Relaxed point defects in FeCrSi2RhCo3 (Pmm2)

Each is one defect in a periodic cell, named by the atoms that it adds and removes. Nearby atoms may have rearranged, and its site needn't be the most stable one. Unless it was free, the lattice is the bulk crystal's, which may come from another functional.

Cu in place of one Cr atom (Co24Cr7CuFe8Rh8Si16, net moment 75.1 μB), relaxed in r2SCAN:
64
Lattice="0 8.0269 -5.7261 0 8.0269 5.7261 8.0592 0 5.7261" pbc="T T T"
Rh 0.001 6.02 -4.262
Cr 2.015 6.021 -2.759
Si 0.001 8.032 -2.789
Si 4.028 8.032 -2.789
Si 0.001 12.035 -2.789
Cu 2.015 10.034 -2.73
Co 0.004 2.007 -1.359
Co 2.015 4.011 -1.367
Co 4.031 6.019 -1.356
Co 2.015 7.999 -1.351
Co 6.046 8.028 -1.363
Co 4.04 10.034 -1.35
Co 2.015 12.068 -1.351
Fe 0.005 8.03 -0.055
Fe 4.025 8.03 -0.055
Fe 0.005 12.037 -0.055
Fe 0.005 4.012 -0.044
Si 2.015 6.017 -0.006
Si 2.015 10.034 -0.017
Co 2.015 4.02 1.423
Co 6.043 4.016 1.429
Co 2.015 8.029 1.426
Co 6.045 8.024 1.429
Co 2.015 12.038 1.426
Rh 4.037 2.007 1.458
Rh 0.001 6.021 1.464
Rh 4.028 6.021 1.464
Rh 4.032 10.034 1.464
Rh 8.052 10.034 1.458
Rh 4.028 14.046 1.464
Si 4.028 4.008 2.937
Si 8.057 4.013 2.934
Si 4.032 8.027 2.934
Si 4.032 12.04 2.934
Cr 6.04 2.007 2.97
Cr 2.015 6.019 2.967
Cr 6.044 6.02 2.97
Cr 2.015 10.034 2.962
Cr 6.049 10.034 2.97
Cr 6.044 14.047 2.97
Co 6.046 4.013 4.363
Co 4.031 6.021 4.37
Co 8.058 6.019 4.37
Co 2.015 8.029 4.359
Co 6.043 8.028 4.363
Co 4.026 10.034 4.367
Co 8.049 10.034 4.376
Co 6.043 12.04 4.363
Co 8.058 14.048 4.37
Si 6.053 2.007 5.725
Fe 4.025 4.01 5.671
Si 2.015 6.024 5.72
Si 6.044 6.02 5.72
Fe 0.005 8.028 5.682
Fe 4.025 8.028 5.682
Si 2.015 10.034 5.72
Si 6.035 10.034 5.725
Fe 4.025 12.039 5.682
Si 6.044 14.047 5.72
Co 2.015 8.021 7.149
Co 6.045 4.016 7.155
Co 6.043 8.024 7.155
Rh 8.057 10.034 7.19
Si 8.057 8.027 8.661

Cu in place of one Fe atom (Co24Cr8CuFe7Rh8Si16, net moment 73.1 μB), relaxed in r2SCAN:
64
Lattice="0 8.0269 -5.7261 0 8.0269 5.7261 8.0592 0 5.7261" pbc="T T T"
Co 2.052 8.029 -4.263
Rh 0.004 5.999 -4.223
Rh 0.004 10.059 -4.222
Si 0.004 4.014 -2.786
Cr 2.022 6.019 -2.753
Si 0.004 8.029 -2.811
Si 4.027 8.029 -2.792
Cr 2.023 10.039 -2.754
Si 0.004 12.045 -2.786
Co 0.004 2.05 -1.388
Co 2.021 4.012 -1.361
Co 0.004 6.025 -1.352
Co 4.036 6.02 -1.351
Co 2.018 8.029 -1.362
Co 5.996 8.029 -1.409
Co 0.004 10.033 -1.353
Co 4.036 10.038 -1.351
Co 2.021 12.046 -1.361
Co 0.004 14.008 -1.388
Fe 0.004 4.008 -0.039
Si 2.015 6.024 -0.006
Fe 0.004 8.029 -0.044
Fe 4.04 8.029 -0.041
Si 2.015 10.034 -0.006
Fe 0.004 12.05 -0.04
Co 2.024 4.014 1.422
Co 2.016 8.029 1.43
Co 2.024 12.044 1.422
Rh 4.032 2.014 1.465
Rh 0.004 6.026 1.471
Rh 4.035 6.017 1.465
Co 6.015 8.029 1.464
Rh 0.004 10.033 1.471
Rh 4.035 10.041 1.465
Rh 4.032 14.044 1.465
Si 4.033 4.015 2.938
Si 4.04 8.029 2.934
Si 4.033 12.043 2.938
Cr 6.046 2.011 2.969
Cr 2.021 6.021 2.969
Cr 6.045 6.019 2.973
Si 0.004 8.029 2.993
Cr 2.021 10.038 2.97
Cr 6.044 10.039 2.973
Cr 6.046 14.048 2.969
Co 2.072 8.029 4.316
Co 6.046 4.012 4.365
Co 4.031 6.02 4.375
Co 6.049 8.029 4.363
Co 4.031 10.038 4.375
Co 6.046 12.046 4.365
Si 6.078 1.975 5.713
Fe 4.033 4.016 5.68
Si 6.051 6.024 5.72
Si 1.99 6.057 5.713
Cu 0.004 8.03 5.67
Fe 4.028 8.029 5.684
Si 1.989 10.002 5.713
Si 6.051 10.034 5.72
Fe 4.033 12.043 5.68
Si 6.078 14.084 5.713
Co 6.043 4.014 7.149
Co 6.043 12.044 7.149
Co 6.051 8.029 7.155

Cu in place of one Co atom (Co23Cr8CuFe8Rh8Si16, net moment 78.8 μB), relaxed in r2SCAN:
64
Lattice="0 8.0269 -5.7261 0 8.0269 5.7261 8.0592 0 5.7261" pbc="T T T"
Rh 0.001 6.03 -4.273
Rh 0.001 10.028 -4.273
Si 0.003 4.024 -2.792
Si 4.061 8.029 -2.765
Si 0.003 12.034 -2.792
Cr 2.019 6.029 -2.747
Cr 2.019 10.029 -2.747
Co 0 2.015 -1.359
Co 2.019 4.026 -1.364
Co 6.046 8.029 -1.356
Co 2.019 12.032 -1.365
Co 0 14.043 -1.359
Co 0.004 6.026 -1.347
Co 4.034 6.026 -1.347
Co 2.019 8.029 -1.33
Co 0.004 10.032 -1.347
Co 4.034 10.032 -1.347
Fe 0.002 4.017 -0.046
Si 2.019 6.022 0.003
Fe 0.004 8.029 -0.033
Fe 4.034 8.029 -0.033
Si 2.019 10.036 0.003
Fe 0.003 12.041 -0.046
Co 2.019 4.011 1.425
Co 2.019 8.029 1.439
Co 6.047 8.029 1.43
Co 2.018 12.047 1.426
Rh 4.036 2.001 1.453
Rh 0.002 6.019 1.468
Rh 4.035 6.019 1.468
Rh 0.002 10.039 1.468
Rh 4.035 10.039 1.468
Rh 4.036 14.058 1.453
Si 4.034 4.007 2.934
Si 0 8.029 2.935
Si 4.038 8.029 2.935
Si 4.034 12.051 2.934
Cr 6.043 2.01 2.969
Cr 2.019 6.02 2.969
Cr 6.053 6.022 2.97
Si 8.036 8.029 2.961
Cr 2.019 10.039 2.969
Cr 6.054 10.037 2.97
Cr 6.043 14.049 2.969
Co 6.048 4.016 4.366
Co 4.038 6.016 4.367
Co 2.019 8.029 4.372
Co 6.05 8.029 4.371
Co 4.038 10.042 4.367
Co 6.048 12.043 4.366
Si 6.047 2.011 5.721
Fe 4.035 4.014 5.68
Si 2.018 5.988 5.695
Si 6.049 6.02 5.721
Fe 4.045 8.029 5.658
Si 6.05 10.038 5.721
Si 2.019 10.07 5.695
Fe 4.035 12.044 5.68
Si 6.047 14.047 5.721
Cu 2.018 8.029 7.15
Co 6.048 4.016 7.153
Co 6.05 8.029 7.156
Co 6.048 12.043 7.153
Fe 8.052 8.029 11.384

Cu in place of one Rh atom (Co24Cr8CuFe8Rh7Si16, net moment 79.2 μB), relaxed in r2SCAN:
64
Lattice="0 8.0269 -5.7261 0 8.0269 5.7261 8.0592 0 5.7261" pbc="T T T"
Rh 0.004 6.037 -4.261
Si 0.004 4.033 -2.786
Cr 2.015 6.033 -2.756
Si 4.023 8.031 -2.791
Si 0.004 8.056 -2.779
Cr 1.925 10.036 -2.78
Si 0.004 12.015 -2.779
Co 0.004 2.009 -1.382
Co 2.023 4.018 -1.368
Co 4.034 6.022 -1.353
Co 2.011 8.033 -1.352
Co 6.045 8.027 -1.368
Co 4.007 10.036 -1.369
Co 2.012 12.038 -1.353
Co 0.004 6.022 -1.343
Co 0.004 10.036 -1.282
Co 0.004 14.05 -1.343
Fe 0.004 3.97 -0.038
Si 2.017 6.018 -0.005
Fe 0.004 8.021 -0.02
Fe 4.033 8.031 -0.048
Si 2.025 10.036 0.012
Fe 0.004 12.05 -0.02
Co 1.999 0.011 1.415
Cu 0.003 2.009 1.405
Co 1.999 4.007 1.415
Co 6.043 4.019 1.435
Co 2.024 8.025 1.435
Co 6.068 8.038 1.415
Co 2.024 12.046 1.435
Rh 4.013 2.009 1.466
Rh 0.004 6.008 1.466
Rh 4.034 6.022 1.466
Rh 0.004 10.036 1.498
Rh 4.054 10.036 1.466
Rh 4.034 14.049 1.466
Si 4.024 4.014 2.935
Si 0.004 8.012 2.94
Si 4.044 8.031 2.935
Cr 6.141 10.036 2.946
Si 4.044 12.04 2.935
Cr 6.03 2.009 2.963
Cr 2.015 6.012 2.971
Cr 6.052 6.033 2.971
Cr 2.037 10.036 2.963
Cr 6.052 14.039 2.971
Co 6.045 4.018 4.358
Co 4.034 6.023 4.373
Co 2.023 8.027 4.358
Co 6.055 8.033 4.374
Co 4.059 10.036 4.358
Co 6.055 12.038 4.374
Si 6.054 2.009 5.7
Fe 4.033 4.014 5.678
Si 2.017 6.026 5.721
Si 6.05 6.018 5.721
Fe 4.035 8.031 5.678
Fe 0.004 8.075 5.688
Si 2.012 10.036 5.701
Si 6.042 10.036 5.738
Fe 4.035 12.041 5.678
Si 6.05 14.054 5.721
Co 6.068 4.007 7.141
Co 6.043 8.026 7.161

Cu in place of one Si atom (Co24Cr8CuFe8Rh8Si15, net moment 77 μB), relaxed in r2SCAN:
64
Lattice="0 8.0269 -5.7261 0 8.0269 5.7261 8.0592 0 5.7261" pbc="T T T"
Si 0 4.016 -2.787
Cr 2.015 6.027 -2.76
Si 4.031 8.019 -2.79
Cr 2.015 10.034 -2.812
Co 2.015 4.075 -1.399
Co 0.001 6.019 -1.353
Co 4.028 6.019 -1.353
Co 2.015 8.031 -1.371
Co 6.047 8.029 -1.362
Co 0.005 10.034 -1.358
Co 4.025 10.034 -1.358
Co 2.015 12.036 -1.371
Co 0.001 14.048 -1.353
Fe 0.036 3.98 -0.046
Si 2.015 6.034 -0.007
Fe 0 8.028 -0.049
Fe 4.029 8.028 -0.049
Si 2.015 10.034 -0.013
Si 6.03 10.034 -0.008
Fe 0 12.04 -0.049
Si 2.015 14.034 -0.007
Co 2.015 8.029 1.43
Co 6.04 8.024 1.425
Co 2.015 12.039 1.43
Rh 4.087 2.007 1.51
Co 2.015 4.057 1.46
Rh 4.031 6.021 1.461
Rh 8.058 6.02 1.461
Rh 0.006 10.034 1.467
Rh 4.023 10.034 1.467
Rh 8.002 10.034 1.51
Rh 4.031 14.047 1.461
Co 2.015 16.01 1.46
Si 4.031 4.021 2.936
Si 0 8.024 2.939
Si 4.03 8.024 2.939
Si 8.058 8.019 2.936
Si 4.03 12.043 2.939
Si 8.058 12.048 2.936
Cr 6.046 2.007 2.969
Cr 2.015 6.013 2.966
Cr 6.044 6.02 2.972
Cr 2.015 10.034 3.02
Cr 6.043 10.034 2.969
Cr 6.044 14.047 2.972
Co 8.01 2.007 4.346
Co 2.015 7.965 4.327
Co 4.079 10.034 4.346
Co 6.047 4.011 4.364
Co 4.028 6.021 4.373
Co 6.041 8.029 4.364
Co 6.041 12.038 4.364
Fe 4.029 4.013 5.677
Si 6.044 6.02 5.718
Fe 0.036 8.06 5.68
Fe 3.993 8.06 5.68
Cu 2.015 10.034 5.713
Si 6.059 10.034 5.718
Fe 3.993 12.007 5.68
Si 6.044 14.047 5.718
Co 6.04 4.017 7.151
Rh 8.058 6.021 7.187
Co 6.049 8.024 7.151
Co 6.049 12.043 7.151
